Relaxed structures from a DFT study of Mo on Al's site in a stack of amorphous Al2O3 between Mo(110) electrodes with 6.2 more O per nm²

They can include metastable forms and reference structures, such as a clean host or a free molecule. Learned potentials proposed many of the starting structures, and made any amorphous part.

A periodic cell (Al65Mo81O113, net moment 1 μB), relaxed in r2SCAN:
259
Lattice="10.3305 0 0 -0.961 10.8722 0 -0.2995 -0.2662 28.168" pbc="T T T"
Mo 1.628 2.423 0.006
Mo 9.385 2.949 0.02
Mo 4.091 4.492 0.026
Mo 0.991 7.782 0.005
Mo 6.876 1.113 0.135
Mo 4.26 1.659 0.114
Mo 6.51 3.831 0.052
Mo 1.055 5.242 0.104
Mo 8.812 5.801 0.051
Mo 3.415 9.931 0.114
Mo 0.824 10.596 0.093
Mo 3.594 7.215 0.195
Mo -0.444 9.553 2.131
Mo 7.277 10.16 2.137
Mo 2.938 0.709 2.233
Mo 0.293 1.38 2.243
Mo 7.95 2.005 2.227
Mo 2.683 3.424 2.189
Mo 7.697 4.772 2.203
Mo 2.433 6.126 2.227
Mo -0.215 6.865 2.234
Mo 7.461 7.507 2.19
Mo 4.845 8.152 2.217
Mo 5.319 2.709 2.279
Mo 0.008 4.063 2.26
Mo 5.074 5.436 2.273
Mo 2.166 8.865 2.275
Mo 4.627 10.817 2.271
Mo 9.409 0.358 4.42
Mo 6.294 6.471 4.425
Mo 0.996 7.846 4.422
Mo 8.673 8.535 4.44
Mo 6.81 1.028 4.477
Mo 4.143 1.703 4.473
Mo 1.49 2.395 4.455
Mo 9.17 3.099 4.459
Mo 6.543 3.726 4.473
Mo 3.888 4.43 4.453
Mo 1.231 5.141 4.46
Mo 8.917 5.801 4.473
Mo 3.638 7.162 4.463
Mo 6.049 9.199 4.469
Mo 3.425 9.866 4.473
Mo 0.756 10.546 4.455
Mo 5.059 5.411 6.634
Mo 7.479 7.536 6.628
Mo -0.451 9.557 6.618
Mo 2.964 0.663 6.715
Mo 0.287 1.391 6.661
Mo 7.987 2.012 6.719
Mo 5.375 2.675 6.687
Mo 2.687 3.391 6.65
Mo 0.022 4.092 6.707
Mo 7.704 4.778 6.683
Mo 2.429 6.111 6.662
Mo -0.236 6.835 6.717
Mo 4.86 8.114 6.71
Mo 2.209 8.82 6.717
Mo 7.241 10.222 6.746
Mo 4.661 10.798 6.791
Mo 3.938 4.258 8.849
Mo 8.812 5.942 8.764
Mo 6.139 6.201 8.796
Mo 0.969 7.959 8.807
Mo 9.672 0.464 8.871
Mo 4.2 1.619 8.853
Mo 1.566 2.352 8.89
Mo 9.21 3.298 8.902
Mo 6.633 3.577 8.922
Mo 1.334 5.106 8.851
Mo 8.753 8.736 8.896
Mo 6.036 8.797 8.947
Mo 0.887 10.523 8.877
Mo 3.538 9.689 8.97
Mo 6.861 1.084 9.149
Mo 3.564 7.088 9.064
O 7.478 7.398 10.045
O -0.313 4.978 10.129
O 7.102 10.322 10.135
O 2.618 1.111 10.198
O 2.307 3.842 10.244
O 1.719 6.652 10.229
O 5.012 0.344 10.259
O -0.056 2.151 10.275
O 4.575 5.693 10.261
O 4.53 8.483 10.532
O 6.515 4.21 10.946
Al 0.215 6.511 11.361
O 7.264 1.471 11.473
Al 3.7 0.366 11.584
Al 2.706 3.242 11.822
Al 5.276 5.154 11.839
Al 7.581 7.245 11.818
Al 8.143 -0.02 11.873
Al -0.102 2.16 12.049
O 3.989 2.063 12.118
Al 7.296 3.094 12.053
O 8.907 6.193 12.142
O 0.425 8.191 12.067
O 9.858 0.439 12.236
O 5.908 6.789 12.306
O 8.004 8.912 12.297
O 1.282 10.455 12.336
Al 4.601 8.143 12.402
Al -0.412 9.784 12.44
O 8.983 3.352 12.527
O 3.661 4.584 12.633
O 3.68 9.919 12.613
O 0.875 5.479 12.682
O 3.06 7.295 12.696
Al 1.996 8.813 12.767
O 1.379 2.721 12.877
O 6.063 3.832 13.296
Al 9.551 4.887 13.356
Al 2.464 5.768 13.386
Al 4.668 2.685 13.611
O 6.557 10.53 13.566
Al 7.763 9.322 14.051
Al 4.771 10.455 14.071
O 5.024 8.578 14.168
O -0.82 9.612 14.244
O 5.603 1.376 14.264
O 8.132 5.334 14.404
O 1.738 8.63 14.485
O 3.351 2.512 14.783
Al 1.689 3.205 14.755
O 0.034 4.055 14.793
Al 6.746 4.318 14.927
O 2.217 5.081 15.011
O 7.405 7.943 15.027
O -0.186 6.953 15.385
Al 0.182 8.725 15.434
O 7.934 3.016 15.451
O 5.861 5.839 15.625
Al 8.406 6.588 15.555
O 3.691 10.51 15.558
Al 5.621 7.71 15.667
Al 2.859 9.021 15.785
Al 4.651 1.536 15.873
O 5.527 3.36 16.082
Al 0.791 5.592 16.107
O 0.904 2.306 16.235
Al 9.55 3.181 16.264
O 3.904 7.75 16.373
O 1.42 9.293 16.749
O 9.288 9.168 16.926
Al 7.045 2.629 16.961
O 6.362 9.19 16.963
O -0.483 4.752 17.131
O 3.425 1.507 17.238
Al 5.553 4.977 17.237
O 5.963 1.147 17.295
O 8.092 6.713 17.263
O 1.713 6.413 17.423
O 8.691 2.145 17.62
Al 7.844 8.426 17.596
Al 1.723 1.728 17.681
O 7.105 4.277 17.777
Al 3.57 6.7 17.782
O 3.835 4.799 17.905
Al 0.273 9.586 17.968
O 5.409 6.599 18.069
Al 5.66 10.241 18.243
Al 8.625 5.365 18.468
O 1.356 0.291 18.679
Mo 4.396 0.637 18.71
O 1.663 3.006 18.912
Al 1.177 6.827 19.073
Al 2.968 4.149 19.254
O 2.94 7.49 19.318
O 5.209 8.875 19.34
O 7.496 0.434 19.442
Al 8.401 2.05 19.362
O -0.512 6.499 19.427
O 7.746 8.376 19.368
O 0.469 8.665 19.465
Al 6.142 7.228 19.566
O 9.226 3.926 19.693
O 2.59 10.101 19.682
O 7.381 5.898 19.883
Al 0.399 3.122 20.146
O 1.984 5.416 20.062
O 5.109 1.36 20.198
O 9.922 1.517 20.239
O 7.074 2.954 20.225
Al 9.193 7.974 20.362
Al 3.742 8.867 20.367
Al 0.851 10.351 20.39
O 3.849 3.544 20.663
O 4.87 6.759 20.838
Al 7.708 4.507 20.883
Al 6.544 0.4 21.007
Al 3.104 6.466 21.004
Al 5.518 2.949 21.163
O -0.776 9.792 21.221
O 4.645 9.852 21.614
O 2.347 0.418 21.729
Al 9.61 0.496 21.734
O 2.624 8.046 21.735
O 1.139 3.462 21.776
O 6.134 4.528 21.928
O 7.026 10.566 21.979
Al 2.906 3.746 22.224
O 9.068 7.553 22.162
O 6.198 1.683 22.268
O 8.897 4.739 22.25
O 9.014 2.126 22.406
O 3.429 5.44 22.452
Al 5.293 6.017 22.475
Al 5.945 9.322 22.677
Al -0.317 3.495 22.812
O 6.188 7.599 22.825
Al -0.933 9.176 23.102
Al 3.074 0.761 23.236
O 3.69 2.491 23.191
Al 7.541 2.067 23.277
Al 8.949 6.158 23.269
O 0.043 0.148 23.359
Al 2.236 8.492 23.394
O 2.891 10.076 23.833
O 0.53 8.521 23.874
O 0.052 5.75 24.263
O 8.016 9.006 24.314
O 0.165 2.995 24.397
O 7.227 3.4 24.352
O 5.149 5.912 24.353
O 7.647 6.165 24.447
O 5.603 9.453 24.437
O 7.494 0.981 24.625
O 2.523 7.246 24.637
Al 6.721 7.712 24.63
Al 0.482 1.211 24.724
O 2.23 1.269 24.744
O 2.568 4.274 24.851
Al 6.463 4.834 25.053
Al 3.503 5.806 25.062
Al 4.134 10.237 25.11
Al 3.551 2.64 25.153
Al 0.696 7.224 25.214
Al 7.385 10.454 25.24
O 4.902 1.105 25.379
Al 0.828 4.413 25.351
Al 6.34 2.183 25.462
O 5.128 3.558 25.602
O 9.852 0.355 25.934
O 1.183 5.928 26.457
O 6.646 7.753 26.494
O -0.36 8.05 26.467
O 4.099 9.292 26.573
O 0.342 3.457 26.85
O 6.999 4.999 26.821
O 4.06 5.843 26.782
O 6.686 10.435 26.926
O 7.264 2.325 26.976
O 2.988 2.637 26.954
Mo 8.393 7.931 27.909
Mo 9.359 0.258 28.035
Mo 5.877 6.354 27.995
Mo 5.688 8.921 28.022

A periodic cell (Al65Mo81O113, net moment 3 μB), relaxed in r2SCAN:
259
Lattice="10.3305 0 0 -0.961 10.8722 0 -0.2995 -0.2662 28.168" pbc="T T T"
Mo 1.624 2.409 0.029
Mo 9.375 2.944 0.039
Mo 6.514 3.774 0.036
Mo 4.091 4.464 0.025
Mo 8.799 5.779 0.037
Mo 0.977 7.761 0.005
Mo 6.9 1.067 0.109
Mo 4.268 1.633 0.121
Mo 1.059 5.219 0.115
Mo 3.437 9.901 0.058
Mo 0.83 10.576 0.103
Mo 3.587 7.201 0.176
Mo -0.444 9.537 2.135
Mo 7.272 10.14 2.149
Mo 2.951 0.683 2.225
Mo 7.948 1.986 2.224
Mo 2.687 3.407 2.187
Mo 7.697 4.752 2.194
Mo 2.436 6.114 2.223
Mo -0.216 6.852 2.23
Mo 7.46 7.492 2.177
Mo 4.844 8.138 2.197
Mo 0.299 1.369 2.265
Mo 5.328 2.686 2.267
Mo 0.008 4.051 2.263
Mo 5.075 5.416 2.261
Mo 2.165 8.848 2.268
Mo 4.632 10.792 2.255
Mo 9.411 0.349 4.426
Mo 3.899 4.427 4.448
Mo 6.298 6.469 4.416
Mo 1.006 7.84 4.413
Mo 8.678 8.526 4.437
Mo 6.816 1.019 4.476
Mo 4.149 1.697 4.466
Mo 1.496 2.388 4.458
Mo 9.174 3.092 4.463
Mo 6.548 3.721 4.467
Mo 1.242 5.133 4.455
Mo 8.922 5.796 4.464
Mo 3.649 7.157 4.456
Mo 6.052 9.192 4.464
Mo 3.432 9.86 4.464
Mo 0.765 10.538 4.453
Mo 2.693 3.395 6.65
Mo 5.073 5.42 6.631
Mo 7.488 7.534 6.625
Mo -0.432 9.555 6.605
Mo 2.973 0.669 6.712
Mo 0.29 1.382 6.671
Mo 7.99 2.012 6.723
Mo 5.38 2.686 6.678
Mo 0.031 4.089 6.705
Mo 7.712 4.776 6.67
Mo 2.443 6.115 6.655
Mo -0.22 6.826 6.697
Mo 4.874 8.128 6.709
Mo 2.23 8.83 6.702
Mo 5.629 -0.058 6.787
Mo 7.256 10.219 6.756
Mo 4.191 1.649 8.844
Mo 3.964 4.289 8.829
Mo 1.337 5.124 8.844
Mo 8.846 5.925 8.758
Mo 6.184 6.242 8.79
Mo 0.997 7.95 8.789
Mo 9.643 0.403 8.886
Mo 1.562 2.35 8.878
Mo 9.215 3.283 8.889
Mo 6.64 3.615 8.91
Mo 8.832 8.658 8.876
Mo 0.876 10.53 8.879
Mo 6.076 8.871 8.953
Mo 3.549 9.722 8.965
Mo 6.846 1.091 9.136
Mo 3.591 7.136 9.052
O -0.317 4.929 10.099
O 7.434 7.519 10.056
O 2.617 1.126 10.191
O 2.316 3.861 10.208
O 4.592 5.748 10.232
O 1.738 6.68 10.234
O 7.001 10.442 10.197
O 5.007 0.386 10.258
O -0.058 2.156 10.27
O 4.538 8.541 10.527
O 6.537 4.311 10.935
Al 0.22 6.675 11.346
O 7.238 1.581 11.536
Al 3.699 0.443 11.59
Al 2.733 3.332 11.799
Al 5.281 5.24 11.817
Al 7.566 7.352 11.821
Al 8.11 0.097 11.928
Al -0.108 2.255 12.038
O 4.001 2.146 12.104
Al 7.308 3.208 12.053
O 8.905 6.295 12.083
O 0.431 8.312 12.123
O 9.838 0.54 12.288
O 5.898 6.872 12.309
O 8.003 9.002 12.337
Al 4.596 8.237 12.399
O 1.277 10.576 12.389
O 8.997 3.466 12.527
Al -0.417 9.897 12.494
O 3.652 4.704 12.567
O 0.864 5.61 12.649
O 3.675 10.006 12.632
O 3.044 7.424 12.706
O 1.383 2.843 12.841
Al 1.996 8.941 12.838
O 6.057 3.914 13.293
Al 9.546 5.029 13.319
Al 2.467 5.88 13.323
Al 4.688 2.726 13.615
O 6.543 10.614 13.618
Al 7.755 9.41 14.086
Al 4.743 10.514 14.116
O 5.028 8.653 14.172
O 5.586 1.425 14.29
O -0.831 9.706 14.302
O 8.127 5.476 14.382
Al 1.727 3.357 14.649
O 1.729 8.768 14.557
O 3.369 2.651 14.76
O 0.058 4.253 14.77
Al 6.769 4.419 14.899
O 2.253 5.2 14.944
O 7.394 8.052 15.09
O 8.002 3.143 15.407
O -0.217 7.037 15.431
Al 0.153 8.786 15.477
Al 8.367 6.679 15.614
O 3.678 10.56 15.636
O 5.92 5.943 15.672
Al 5.606 7.808 15.678
Al 2.814 9.09 15.92
Al 4.748 1.629 15.956
Al 0.797 5.649 16.03
O 0.919 2.428 16.051
O 5.605 3.466 16.07
Al 9.602 3.277 16.2
O 3.886 7.766 16.365
Al 7.151 2.701 16.91
O 1.324 9.173 16.868
O 9.132 9.288 17.034
O 6.219 1.195 17.05
O -0.43 4.801 17.136
O 6.225 9.146 17.061
Al 5.622 5.019 17.23
O 3.554 1.834 17.289
Al 1.813 1.937 17.431
O 1.775 6.327 17.397
O 8.111 6.762 17.351
O 8.809 2.186 17.568
Al 7.731 8.46 17.735
O 7.167 4.309 17.795
Al 3.602 6.717 17.764
O 3.926 4.85 17.907
Al 5.499 10.544 17.916
Al 0.158 9.721 18.008
O 5.443 6.688 18.143
O 1.569 0.475 18.375
Al 8.717 5.322 18.481
O 3.981 9.916 18.642
O 1.687 3.023 18.849
Mo 3.684 0.616 18.967
Al 1.249 6.609 19.039
Al 3.058 4.091 19.196
O 7.543 0.226 19.256
Al 8.478 1.791 19.258
O 2.886 7.542 19.293
O -0.427 6.591 19.444
O 7.551 8.239 19.54
O 0.123 9.006 19.584
O 9.363 3.898 19.713
Al 6.301 6.866 19.662
O 7.553 5.701 19.927
O 5.228 1.24 19.998
O 2.117 5.366 20.038
Al 0.447 2.968 20.125
O 9.964 1.33 20.236
O 7.249 2.725 20.194
Al 3.428 9.008 20.242
Al 9.14 7.948 20.456
O 2.254 10.242 20.547
O 3.863 3.372 20.592
O 4.934 6.558 20.749
Al 6.54 0.277 20.819
Al 0.54 10.344 20.768
Al 7.847 4.27 20.881
Al 5.571 2.735 20.989
Al 3.184 6.424 21.021
O 4.875 9.496 21.132
O -0.959 9.681 21.545
O 1.155 3.435 21.732
O 6.182 4.327 21.81
O 2.656 7.931 21.762
Al 9.588 0.444 21.931
O 1.624 0.695 22.025
O 6.959 10.529 21.959
Al 2.935 3.653 22.148
O 6.135 1.503 22.189
O 9.083 7.42 22.23
O 8.921 4.628 22.291
O 8.996 2.059 22.438
O 3.511 5.318 22.408
Al 5.372 5.825 22.413
Al 5.948 9.109 22.481
O 6.318 7.394 22.665
Al -0.277 3.404 22.804
Al 2.886 0.763 23.245
Al 7.456 1.88 23.232
O 3.613 2.413 23.183
Al 8.929 6.034 23.315
Al -1.05 9.019 23.267
Al 2.228 8.435 23.387
O 10.028 0.035 23.708
O 2.803 10.096 23.666
O 0.519 8.496 23.914
O 5.306 9.117 24.141
O 7.169 3.245 24.306
O 0.051 5.706 24.304
O 5.178 5.867 24.326
O 0.183 2.962 24.406
O 7.874 8.863 24.4
O 7.619 6.048 24.468
O 7.408 0.786 24.614
O 2.522 7.198 24.629
Al 6.553 7.572 24.579
Al 0.476 1.223 24.836
O 2.201 1.214 24.827
O 2.583 4.238 24.872
Al 4.131 10.197 24.939
Al 6.473 4.718 25.057
Al 3.52 5.766 25.053
Al 3.551 2.58 25.159
Al 0.7 7.18 25.235
Al 7.624 10.48 25.213
O 4.858 1.061 25.284
Al 0.847 4.387 25.367
Al 6.315 2.078 25.459
O 5.127 3.5 25.623
O 9.945 0.395 26.118
O 1.2 5.904 26.477
O 6.547 7.665 26.467
O -0.381 8.013 26.459
O 4.123 9.378 26.492
O 6.996 4.935 26.822
O 4.068 5.818 26.769
O 7.279 2.273 26.943
O 0.343 3.424 26.855
O 6.78 10.364 26.896
O 2.987 2.598 26.967
Mo 8.363 7.883 27.883
Mo 5.864 6.315 27.98
Mo 5.674 8.899 27.973
Mo 9.344 0.22 28.126

A periodic cell (Al65Mo81O113, net moment 2.9 μB), relaxed in r2SCAN:
259
Lattice="10.3305 0 0 -0.961 10.8722 0 -0.2995 -0.2662 28.168" pbc="T T T"
Mo 1.635 2.444 0.023
Mo 9.394 2.966 0.035
Mo 6.511 3.822 0.034
Mo 4.098 4.511 0.022
Mo 0.991 7.801 0.008
Mo 6.9 1.115 0.133
Mo 4.269 1.67 0.126
Mo 1.066 5.263 0.115
Mo 8.819 5.812 0.059
Mo 3.434 9.939 0.088
Mo 0.841 10.608 0.108
Mo 3.594 7.238 0.201
Mo -0.438 9.566 2.142
Mo 7.281 10.172 2.148
Mo 2.952 0.718 2.236
Mo 7.954 2.019 2.232
Mo 2.69 3.438 2.194
Mo 7.702 4.785 2.207
Mo 2.439 6.142 2.233
Mo -0.211 6.881 2.241
Mo 7.464 7.521 2.192
Mo 4.849 8.169 2.217
Mo 0.304 1.396 2.263
Mo 5.33 2.722 2.275
Mo 0.014 4.078 2.269
Mo 5.08 5.444 2.269
Mo 2.168 8.878 2.285
Mo 4.634 10.826 2.271
Mo 9.411 0.373 4.431
Mo 6.298 6.488 4.429
Mo 1.003 7.861 4.426
Mo 8.677 8.55 4.445
Mo 6.815 1.043 4.485
Mo 4.147 1.719 4.478
Mo 1.495 2.409 4.466
Mo 9.174 3.113 4.469
Mo 6.546 3.741 4.478
Mo 3.896 4.446 4.457
Mo 1.238 5.154 4.466
Mo 8.92 5.815 4.477
Mo 3.647 7.176 4.469
Mo 6.053 9.214 4.476
Mo 3.431 9.881 4.478
Mo 0.762 10.56 4.463
Mo 5.064 5.429 6.641
Mo 7.481 7.548 6.634
Mo -0.442 9.57 6.617
Mo 2.967 0.68 6.722
Mo 0.286 1.401 6.675
Mo 7.986 2.027 6.731
Mo 5.375 2.695 6.692
Mo 2.687 3.407 6.659
Mo 0.023 4.104 6.715
Mo 7.706 4.791 6.685
Mo 2.435 6.126 6.667
Mo -0.23 6.844 6.715
Mo 4.866 8.134 6.718
Mo 2.218 8.838 6.718
Mo 5.625 -0.052 6.8
Mo 7.248 10.234 6.76
Mo 3.944 4.284 8.849
Mo 8.823 5.946 8.77
Mo 6.153 6.232 8.803
Mo 0.979 7.964 8.807
Mo 9.648 0.434 8.886
Mo 4.186 1.646 8.859
Mo 1.555 2.36 8.891
Mo 9.205 3.302 8.907
Mo 6.631 3.606 8.925
Mo 1.33 5.127 8.857
Mo 8.792 8.699 8.892
Mo 0.872 10.536 8.883
Mo 6.054 8.844 8.961
Mo 3.538 9.713 8.973
Mo 3.571 7.12 9.066
Mo 6.843 1.089 9.151
O -0.314 4.986 10.138
O 7.457 7.46 10.062
O 2.601 1.118 10.199
O 2.301 3.861 10.237
O 1.724 6.675 10.241
O 7.028 10.397 10.181
O 4.998 0.371 10.265
O -0.068 2.159 10.281
O 4.571 5.729 10.26
O 4.527 8.518 10.54
O 6.508 4.263 10.953
Al 0.205 6.568 11.359
O 7.23 1.526 11.532
Al 3.679 0.398 11.588
Al 2.692 3.291 11.822
Al 5.264 5.204 11.838
Al 7.566 7.297 11.833
Al 8.113 0.041 11.918
O 3.971 2.104 12.099
Al -0.119 2.202 12.053
Al 7.292 3.155 12.06
O 8.892 6.239 12.142
O 0.41 8.236 12.099
O 9.836 0.484 12.273
O 5.892 6.836 12.321
O 7.99 8.959 12.328
Al 4.583 8.193 12.405
O 1.264 10.502 12.37
O 8.978 3.406 12.532
Al -0.433 9.828 12.478
O 3.647 4.633 12.624
O 3.665 9.963 12.631
O 0.863 5.532 12.683
O 3.044 7.347 12.716
Al 1.975 8.859 12.805
O 1.364 2.77 12.874
O 6.049 3.878 13.306
Al 9.539 4.946 13.355
Al 2.452 5.815 13.387
Al 4.659 2.72 13.584
O 6.542 10.571 13.617
Al 7.748 9.352 14.084
Al 4.746 10.501 14.094
O 5.008 8.622 14.18
O 5.569 1.418 14.275
O -0.838 9.646 14.29
O 8.119 5.375 14.42
O 1.721 8.674 14.526
Al 1.673 3.256 14.733
O 3.342 2.582 14.752
O 0.023 4.122 14.789
Al 6.738 4.348 14.931
O 2.212 5.127 15.013
O 7.387 7.952 15.037
O 7.925 3.049 15.449
O -0.197 6.986 15.419
Al 0.163 8.762 15.486
Al 8.4 6.615 15.59
Al 5.612 7.728 15.649
O 3.672 10.559 15.599
O 5.855 5.865 15.652
Al 2.851 9.057 15.822
Al 4.602 1.627 15.872
O 5.521 3.383 16.11
Al 0.79 5.623 16.116
O 0.867 2.334 16.175
Al 9.548 3.205 16.234
O 3.907 7.768 16.37
O 1.417 9.34 16.796
Al 7.055 2.657 16.967
O 6.418 9.203 16.992
O 9.267 9.155 16.994
O -0.463 4.744 17.146
O 3.35 1.67 17.209
Al 5.559 5.009 17.248
O 6.04 1.146 17.259
O 8.104 6.692 17.315
O 1.709 6.442 17.442
Al 1.663 1.785 17.639
O 8.709 2.146 17.604
Al 7.833 8.39 17.684
O 7.104 4.285 17.788
Al 3.563 6.751 17.796
O 3.863 4.872 17.921
Al 0.269 9.602 18.029
Al 5.813 10.503 18.012
O 5.434 6.693 18.11
Al 8.675 5.283 18.499
O 1.211 0.363 18.62
Mo 4.279 0.539 18.587
O 4.465 9.735 18.838
O 1.643 3.045 18.903
Al 1.139 6.838 19.091
Al 2.981 4.16 19.238
O 2.957 7.575 19.314
O 7.628 0.371 19.39
Al 8.484 2.005 19.36
O 0.334 8.562 19.418
O -0.52 6.386 19.507
O 7.6 8.248 19.479
Al 6.274 6.92 19.632
O 9.253 3.819 19.71
O 7.452 5.697 19.908
O 2.229 10.246 19.885
O 2.053 5.467 20.043
O 5.142 1.225 20.164
O 7.117 2.821 20.235
Al 0.447 3.101 20.197
O -0.332 1.472 20.319
Al 3.47 9.071 20.266
Al 9.198 7.916 20.389
Al 1.597 -0.146 20.452
O 3.839 3.489 20.629
O 4.945 6.681 20.781
Al 6.538 0.325 20.903
Al 7.726 4.341 20.946
Al 3.166 6.528 20.98
Al 5.489 2.784 21.089
O -0.781 9.823 21.267
O 4.765 9.641 21.367
O 2.622 8.062 21.723
Al 9.568 0.492 21.823
O 2.067 0.807 21.812
O 1.135 3.547 21.801
O 6.124 4.402 21.905
O 7.009 10.524 21.971
Al 2.929 3.767 22.194
O 9.08 7.548 22.187
O 6.161 1.556 22.257
O 8.886 4.719 22.286
O 8.978 2.123 22.444
O 3.474 5.457 22.413
Al 5.329 5.924 22.453
Al 5.953 9.192 22.571
O 6.291 7.479 22.744
Al -0.322 3.487 22.838
Al -0.959 9.16 23.135
Al 3.045 0.866 23.221
O 3.718 2.564 23.219
Al 7.477 1.977 23.277
Al 8.935 6.148 23.293
Al 2.229 8.516 23.371
O -0.058 0.125 23.468
O 2.862 10.146 23.704
O 0.529 8.549 23.888
O 7.176 3.331 24.347
O 0.055 5.769 24.278
O 7.966 8.986 24.343
O 5.433 9.249 24.277
O 0.173 3.009 24.419
O 5.166 5.888 24.35
O 7.646 6.138 24.482
O 7.463 0.88 24.638
O 2.53 7.279 24.627
Al 6.651 7.681 24.611
Al 0.512 1.242 24.753
O 2.245 1.307 24.763
O 2.586 4.308 24.881
Al 4.14 10.243 24.999
Al 6.478 4.803 25.076
Al 3.513 5.843 25.067
Al 3.567 2.666 25.171
Al 0.701 7.247 25.22
O 4.891 1.114 25.311
Al 7.536 10.486 25.271
Al 0.843 4.44 25.364
Al 6.336 2.144 25.49
O 5.15 3.555 25.709
O 9.937 0.397 26.003
O 1.194 5.959 26.467
O 6.615 7.744 26.489
O -0.367 8.066 26.469
O 4.118 9.399 26.534
O 7.024 4.997 26.837
O 4.07 5.877 26.783
O 0.353 3.479 26.862
O 6.757 10.417 26.925
O 7.301 2.317 26.97
O 2.99 2.642 26.969
Mo 8.388 7.934 27.906
Mo 5.883 6.367 27.996
Mo 5.684 8.935 28.004
Mo 9.377 0.27 28.087
